Relaxed crystal structures

In4(P2S6)3 (P21/c), relaxed in r2SCAN+rVV10:
{"group": "P2_1/c", "cell": {"a": 6.854, "b": 10.537, "c": 18.248, "beta": 107.34}, "sites": [["In", "4e", 0.0004, 0.1497, 0.3242], ["In", "4e", 0.002, 0.179, 0.0107], ["P", "4e", 0.1691, 0.0085, 0.8533], ["P", "4e", 0.1711, 0.5129, 0.6861], ["P", "4e", 0.1704, 0.0035, 0.516], ["S", "4e", 0.2463, 0.5057, 0.584], ["S", "4e", 0.2469, 0.5107, 0.9184], ["S", "4e", 0.2465, 0.1739, 0.9158], ["S", "4e", 0.2538, 0.0183, 0.7571], ["S", "4e", 0.2517, 0.6579, 0.0818], ["S", "4e", 0.2587, 0.6523, 0.4136], ["S", "4e", 0.2581, 0.6734, 0.7459], ["S", "4e", 0.2601, 0.1487, 0.2448], ["S", "4e", 0.2606, 0.1554, 0.5851]]}
